Relaxed structures: Fm-3m Au(100) on Ima2 Sr2In2O5(100)

4 cells of Au(100) on 1 of Sr2In2O5(100), with [01-1] along [001]; the film is strained by +4.2% and +0.1% in the plane and −3.8% along its normal. The learned potential PET-MAD placed the film on the substrate, for up to three pairs of terminations. DFT then relaxed up to 6 Å on each side of the interface, with the rest of the substrate held and the rest of the film rigid, and the same atoms of each slab alone.

The strained slab of Fm-3m Au(100) alone (Au24), relaxed in r2SCAN+rVV10:
24
Lattice="5.8194 0 0 0 6.0588 0 0 0 23.04" pbc="T T F"
Au 1.42 2.176 6.581
Au 4.328 2.183 6.581
Au 1.421 5.22 6.581
Au 4.329 5.213 6.581
Au 2.871 0.665 8.542
Au 5.777 0.666 8.54
Au 2.868 3.695 8.535
Au 5.78 3.694 8.533
Au 1.41 2.181 10.529
Au 4.319 2.182 10.528
Au 1.41 5.209 10.528
Au 4.322 5.208 10.528
Au 2.864 0.664 12.511
Au 5.773 0.664 12.511
Au 2.864 3.694 12.511
Au 5.773 3.694 12.511
Au 1.405 2.173 14.506
Au 4.314 2.173 14.506
Au 1.405 5.202 14.506
Au 4.314 5.202 14.506
Au 2.862 0.659 16.459
Au 5.772 0.659 16.459
Au 2.862 3.689 16.459
Au 5.772 3.689 16.459
